Relaxed point defects in GaAlSb2 (Pmm2)

Each is one defect in a periodic cell, named by the atoms that it adds and removes. Nearby atoms may have rearranged, and its site needn't be the most stable one. Unless it was free, the lattice is the bulk crystal's, which may come from another functional.

One interstitial H atom (Al20Ga20HSb40, charge +1), loosely relaxed in r2SCAN:
81
Lattice="-8.7045 0 6.1542 8.7045 0 6.1542 0 21.7644 0" pbc="T T T"
Al -0.022 13.074 0.016
Sb 2.153 8.715 1.544
Sb -2.196 13.071 1.557
Sb 2.156 13.053 1.551
Sb -2.186 17.42 1.555
H 2.128 20.645 2.295
Ga -2.18 2.207 3.039
Ga 2.16 2.288 3.127
Al -2.196 6.525 3.079
Al 2.154 6.545 3.086
Al -2.193 10.886 3.09
Al 2.157 10.881 3.097
Al -2.19 15.243 3.105
Al 2.157 15.217 3.097
Ga -2.202 19.599 3.054
Ga 2.163 19.224 3.352
Sb -4.353 2.217 4.568
Sb -0.033 2.183 4.607
Sb 4.356 2.186 4.606
Sb -4.377 6.527 4.612
Sb -0.023 6.519 4.623
Sb 4.33 6.515 4.624
Sb -4.369 10.893 4.627
Sb -0.019 10.889 4.632
Sb 4.336 10.888 4.63
Sb -4.372 15.266 4.636
Sb -0.015 15.256 4.643
Sb 4.331 15.255 4.641
Sb -4.371 19.599 4.602
Sb -0.078 19.589 4.668
Sb 4.406 19.595 4.662
Ga -4.277 0.035 6.066
Ga -0.011 4.348 6.145
Ga -4.364 4.364 6.14
Ga 0.003 0.028 6.155
Ga 4.329 0.03 6.157
Ga 4.34 4.347 6.153
Al -4.375 8.708 6.16
Al -0.026 8.703 6.165
Al 4.331 8.702 6.163
Al 8.68 8.709 6.162
Al -4.37 13.073 6.169
Al -0.017 13.067 6.177
Al 4.33 13.066 6.176
Ga -4.338 17.441 6.156
Ga -0.023 17.41 6.191
Ga 4.351 17.412 6.184
Ga 8.664 17.442 6.156
Sb -6.547 0.359 7.444
Sb -2.18 0.017 7.688
Sb 2.167 0.018 7.694
Sb 6.508 0.018 7.693
Sb 2.162 4.349 7.673
Sb -6.543 4.386 7.665
Sb -2.194 4.362 7.662
Sb 6.522 4.36 7.665
Sb -2.203 8.708 7.701
Sb 2.152 8.711 7.698
Sb 6.506 8.707 7.702
Sb -2.197 13.072 7.711
Sb 2.156 13.073 7.718
Sb -6.541 17.371 7.657
Sb -2.195 17.421 7.711
Sb 2.166 17.441 7.698
Ga -2.206 2.207 9.186
Ga 2.158 2.195 9.21
Al -2.202 6.526 9.234
Al 2.155 6.526 9.225
Al -2.196 10.887 9.243
Al 2.157 10.886 9.247
Al 2.158 15.261 9.246
Ga -2.172 19.603 9.206
Ga 2.162 19.611 9.218
Al -2.198 15.243 9.259
Sb -0.037 2.222 10.717
Sb -0.02 6.532 10.766
Sb -0.02 10.894 10.782
Sb -0.017 15.266 10.791
Sb -0.008 19.6 10.758
Ga -0.108 0.042 12.214
Ga -0.015 4.366 12.289

One interstitial H atom (Al20Ga20HSb40, charge -1), loosely relaxed in r2SCAN:
81
Lattice="-8.7045 0 6.1542 8.7045 0 6.1542 0 21.7644 0" pbc="T T T"
Ga 0.008 17.431 0.006
Sb 2.13 8.692 1.584
Sb 2.129 13.07 1.586
Al -2.097 10.883 2.958
Ga -2.155 2.167 3.061
Ga 2.196 2.162 3.057
Al -2.246 6.517 3.113
Al 2.187 6.481 3.067
Al 2.124 10.881 3.107
Al -2.249 15.247 3.116
Al 2.188 15.283 3.067
Ga -2.155 19.596 3.061
Ga 2.197 19.599 3.056
Sb -4.338 10.879 4.335
Sb -4.33 2.182 4.597
Sb 0.026 2.17 4.602
Sb 4.375 2.158 4.593
Sb -0.009 6.478 4.588
Sb 4.366 6.494 4.612
Sb 4.361 10.882 4.582
Sb -0.009 15.285 4.586
Sb 4.367 15.269 4.612
Sb -4.33 19.579 4.597
Sb 0.026 19.59 4.601
Sb 4.375 19.605 4.592
Sb -0.038 10.881 4.651
Sb -4.34 6.721 4.758
Sb -4.34 15.035 4.762
Ga 4.363 -0.002 6.148
Ga 4.369 4.317 6.141
Ga -4.34 4.407 6.077
Al -0.003 8.656 6.126
Al 4.364 8.704 6.13
Al -0.002 13.107 6.124
Al 4.364 13.06 6.13
Ga -4.339 17.351 6.073
Ga 4.369 17.447 6.141
Ga -4.336 21.762 6.132
Ga 0.018 21.762 6.132
Ga -8.696 4.332 6.159
Ga 0.022 4.332 6.16
Ga 0.023 17.43 6.161
Al -4.342 9.222 6.4
Al -4.342 12.501 6.424
H -4.34 10.876 7.215
Sb 6.556 8.659 7.649
Sb 6.556 13.106 7.649
Sb -6.514 -0.001 7.672
Sb -2.16 -0.001 7.67
Sb 2.184 0 7.686
Sb 6.544 -0.001 7.679
Sb -6.495 4.316 7.659
Sb -2.181 4.318 7.655
Sb 2.209 4.343 7.691
Sb 6.527 4.341 7.691
Sb -2.109 8.691 7.736
Sb 2.172 8.663 7.65
Sb -2.107 13.07 7.737
Sb 2.172 13.101 7.651
Sb -6.494 17.446 7.657
Sb -2.181 17.445 7.655
Sb 2.21 17.421 7.691
Sb 6.527 17.422 7.691
Al 2.118 10.882 9.12
Ga -2.156 2.163 9.206
Ga 2.196 2.17 9.221
Al -2.163 6.481 9.22
Al -2.163 15.282 9.22
Ga -2.156 19.599 9.206
Ga 2.197 19.593 9.221
Al 2.27 6.519 9.266
Al -2.107 10.88 9.258
Al 2.274 15.246 9.268
Sb 0.033 6.477 10.74
Sb 0.034 15.287 10.739
Sb 0.013 2.17 10.756
Sb 0.054 10.882 10.805
Sb 0.013 19.592 10.755
Ga 0.01 -0.002 12.288
Al 0.026 8.655 12.279
Al 0.026 13.109 12.278

One interstitial H atom (Al20Ga20HSb40, atomic moments summing to 0.5 μB), loosely relaxed in r2SCAN:
81
Lattice="-8.7045 0 6.1542 8.7045 0 6.1542 0 21.7644 0" pbc="T T T"
Al -0.02 13.078 0.018
Ga -0.016 17.444 0.015
Sb 2.158 4.415 1.529
Sb 2.154 8.729 1.543
Sb 2.16 17.396 1.543
Sb -2.194 8.703 1.551
Sb -2.195 13.073 1.564
Sb 2.155 13.063 1.56
Sb -2.169 17.416 1.568
H 2.155 20.712 2.346
Ga -2.162 2.208 3.023
Ga 2.164 2.281 3.098
Al -2.192 6.513 3.079
Al 2.154 6.566 3.087
Al -2.191 10.886 3.089
Al 2.157 10.89 3.095
Al -2.181 15.247 3.117
Al 2.158 15.238 3.098
Ga -2.186 19.593 3.08
Ga 2.157 19.396 3.263
Sb -4.327 2.207 4.542
Sb -0.02 2.159 4.603
Sb 4.35 2.163 4.601
Sb -4.379 6.518 4.607
Sb -0.022 6.508 4.629
Sb 4.331 6.507 4.629
Sb -4.367 10.89 4.629
Sb -0.019 10.884 4.636
Sb 4.334 10.885 4.635
Sb -4.373 15.268 4.64
Sb -4.368 19.595 4.603
Sb -0.009 15.251 4.657
Sb 4.324 15.25 4.658
Sb -0.058 19.562 4.678
Sb 4.376 19.564 4.673
Ga -4.275 0.038 6.057
Ga -4.387 4.341 6.128
Ga -0.015 4.321 6.144
Ga 4.339 4.323 6.149
Ga -0.009 -0.002 6.16
Ga 4.347 0 6.158
Al -4.374 8.699 6.155
Al -0.027 8.693 6.164
Al 4.335 8.694 6.162
Al 8.682 8.7 6.157
Al -4.375 13.077 6.169
Al -0.019 13.065 6.183
Al 4.329 13.063 6.183
Ga -4.367 17.444 6.171
Ga -0.042 17.41 6.207
Ga 4.365 17.413 6.204
Sb -6.541 0.514 7.303
Sb -2.213 4.363 7.645
Sb -2.189 0.004 7.69
Sb 2.17 0.006 7.685
Sb 6.521 0.004 7.695
Sb 2.161 4.332 7.675
Sb 6.533 4.362 7.65
Sb -2.204 8.703 7.705
Sb 2.154 8.71 7.697
Sb -2.202 13.073 7.717
Sb 2.155 13.071 7.725
Sb -2.215 17.414 7.723
Sb 2.163 17.438 7.699
Ga -2.215 2.209 9.171
Ga 2.16 2.172 9.218
Al -2.203 6.513 9.232
Al 2.155 6.517 9.215
Al -2.199 10.886 9.243
Al 2.157 10.883 9.249
Ga -2.201 19.594 9.232
Ga 2.16 19.609 9.226
Al -2.21 15.246 9.272
Al 2.156 15.265 9.251
Sb -0.054 2.21 10.7
Sb -0.016 6.522 10.761
Sb -0.022 10.892 10.786
Sb -0.019 15.267 10.795
Sb -0.017 19.595 10.757
Ga -0.104 0.039 12.21
Ga -0.001 4.347 12.282
